Relaxed structures: Cmcm FeAl6(001) on F-43m ZnS(110)

5 cells of FeAl6(001) on 6 of ZnS(110), with [100] along [1-10]; the film is strained by +3.1% and +0.9% in the plane and −1.1% along its normal. The learned potential PET-MAD placed the film on the substrate, for up to three pairs of terminations. DFT then relaxed up to 6 Å on each side of the interface, with the rest of the substrate held and the rest of the film rigid, and the same atoms of each slab alone.

The strained slab of Cmcm FeAl6(001) alone (90 Al and 15 Fe atoms), relaxed in r2SCAN+rVV10:
105
Lattice="-7.595 0 0 -3.7975 -16.1114 0 0 0 25.6" pbc="T T F"
Al -9.467 -13.332 7.217
Al -5.669 -10.11 7.216
Al -1.872 -6.888 7.216
Al -5.669 -3.666 7.215
Al -1.872 -0.444 7.215
Al -4.232 -14.476 7.687
Al -7.06 -14.43 7.671
Al -8.03 -11.253 7.687
Al -3.262 -11.207 7.671
Al -7.06 -7.985 7.671
Al -4.232 -8.03 7.687
Al -8.03 -4.808 7.687
Al -3.263 -4.763 7.671
Al -4.232 -1.587 7.687
Al -7.06 -1.541 7.671
Al -9.431 -15.542 8.578
Al -5.633 -12.32 8.578
Al -9.431 -9.097 8.578
Al -5.633 -5.875 8.578
Al -1.836 -2.653 8.578
Fe -5.644 -14.387 9.862
Al -8.049 -13.268 9.909
Al -3.234 -13.276 9.914
Fe -9.442 -11.165 9.862
Al -7.031 -10.054 9.914
Al -4.251 -10.046 9.909
Fe -5.644 -7.943 9.862
Al -8.049 -6.823 9.909
Al -3.234 -6.831 9.914
Fe -1.847 -4.72 9.862
Al -7.031 -3.609 9.913
Al -4.251 -3.601 9.909
Fe -5.644 -1.498 9.862
Al -3.234 -0.387 9.913
Al -0.454 -0.379 9.909
Al -9.435 -15.619 11.206
Al -5.638 -12.396 11.206
Al -9.435 -9.174 11.206
Al -5.638 -5.952 11.206
Al -1.841 -2.729 11.206
Al -6.969 -14.651 12.009
Al -4.322 -14.669 12.01
Al -8.12 -11.447 12.01
Al -3.172 -11.429 12.009
Al -6.97 -8.207 12.009
Al -4.322 -8.225 12.01
Al -8.12 -5.003 12.01
Al -3.172 -4.984 12.009
Al -6.97 -1.762 12.009
Al -4.322 -1.78 12.01
Al -9.451 -13.708 12.855
Al -5.653 -10.486 12.855
Al -1.856 -7.263 12.855
Al -5.654 -4.041 12.855
Al -1.856 -0.819 12.855
Al -8.077 -15.997 14.118
Fe -5.655 -14.911 14.119
Al -4.279 -12.774 14.118
Fe -9.453 -11.689 14.119
Al -8.077 -9.552 14.118
Fe -5.655 -8.467 14.119
Al -4.279 -6.33 14.118
Fe -1.858 -5.244 14.119
Al -8.077 -3.107 14.118
Fe -5.655 -2.022 14.119
Al -10.827 -15.991 14.16
Al -7.03 -12.769 14.16
Al -3.232 -9.547 14.16
Al -7.03 -6.324 14.16
Al -3.232 -3.102 14.16
Al -9.454 -13.696 15.533
Al -5.657 -10.473 15.533
Al -1.859 -7.251 15.533
Al -5.657 -4.029 15.533
Al -1.86 -0.807 15.533
Al -6.974 -14.614 16.242
Al -4.358 -14.587 16.239
Al -8.155 -11.365 16.239
Al -3.177 -11.392 16.242
Al -6.974 -8.17 16.242
Al -4.358 -8.142 16.239
Al -8.155 -4.92 16.239
Al -3.177 -4.948 16.242
Al -6.974 -1.725 16.242
Al -4.358 -1.698 16.239
Al -9.466 -15.518 17.42
Al -5.668 -12.295 17.42
Al -9.466 -9.073 17.42
Al -5.668 -5.851 17.42
Al -1.871 -2.629 17.42
Fe -5.661 -14.476 18.209
Fe -9.459 -11.254 18.209
Fe -5.661 -8.032 18.209
Fe -1.864 -4.809 18.209
Fe -5.661 -1.587 18.209
Al -7.987 -13.236 18.419
Al -3.354 -13.232 18.429
Al -7.152 -10.01 18.429
Al -4.19 -10.014 18.419
Al -7.987 -6.791 18.419
Al -3.354 -6.787 18.429
Al -7.152 -3.565 18.429
Al -4.19 -3.569 18.419
Al -3.354 -0.343 18.429
Al -0.392 -0.347 18.419
